Relaxed structures: I4/mmm Pa(110) on Pm-3m Cu3Au(111)

3 cells of Pa(110) on 1 of Cu3Au(111), with [1-1-3] along [10-1]; the film is strained by −4.3% and −4.7% in the plane and +7.1% along its normal. The learned potential PET-MAD placed the film on the substrate, for up to three pairs of terminations. DFT then relaxed up to 6 Å on each side of the interface, with the rest of the substrate held and the rest of the film rigid, and the same atoms of each slab alone.

The interface (Au6Cu18Pa15), relaxed in r2SCAN+rVV10:
39
Lattice="5.2693 0 0 -2.6347 4.5633 0 0 0 38.4" pbc="T T F"
Au 2.637 1.525 6.596
Cu 0.002 1.471 6.711
Cu -1.36 3.833 6.711
Cu 1.362 3.831 6.712
Cu 1.331 0.769 8.795
Cu 3.94 0.771 8.796
Au 0.002 3.044 8.812
Cu 2.636 3.032 8.794
Au 0.001 0.002 10.93
Cu 2.635 0.004 10.932
Cu 1.32 2.282 10.933
Cu 3.948 2.281 10.932
Cu -0.006 1.52 13.082
Au 2.627 1.524 13.074
Cu -1.334 3.813 13.081
Cu 1.287 3.797 13.053
Cu 3.96 0.728 15.181
Au -0.035 3.051 15.237
Cu 2.585 3.103 15.176
Cu 1.338 0.798 15.274
Cu 3.709 2.179 17.171
Au 5.233 0.016 17.431
Cu 1.217 2.307 17.468
Cu -0.064 4.521 17.474
Pa -1.164 2.422 19.901
Pa 1.471 0.901 20.117
Pa 1.45 3.935 20.122
Pa 0.135 0.127 22.901
Pa 2.784 1.658 22.904
Pa 0.127 3.163 22.903
Pa 1.457 0.888 25.73
Pa -1.177 2.409 25.73
Pa 1.457 3.931 25.73
Pa 0.106 0.154 28.658
Pa 2.74 1.675 28.658
Pa 0.106 3.196 28.658
Pa 1.377 0.978 31.593
Pa -1.258 2.499 31.593
Pa 1.377 4.02 31.593

The strained slab of I4/mmm Pa(110) alone (Pa15), relaxed in r2SCAN+rVV10:
15
Lattice="5.2693 0 0 -2.6347 4.5633 0 0 0 25.6" pbc="T T F"
Pa 1.522 0.833 7.431
Pa -1.108 2.357 7.44
Pa 1.527 3.878 7.424
Pa 0.207 0.078 10.255
Pa 2.841 1.6 10.252
Pa 0.204 3.12 10.256
Pa 1.534 0.826 13.098
Pa -1.101 2.347 13.098
Pa 1.534 3.868 13.098
Pa 0.182 0.091 16.026
Pa 2.817 1.613 16.026
Pa 0.182 3.134 16.026
Pa 1.453 0.916 18.961
Pa -1.182 2.437 18.961
Pa 1.453 3.958 18.961
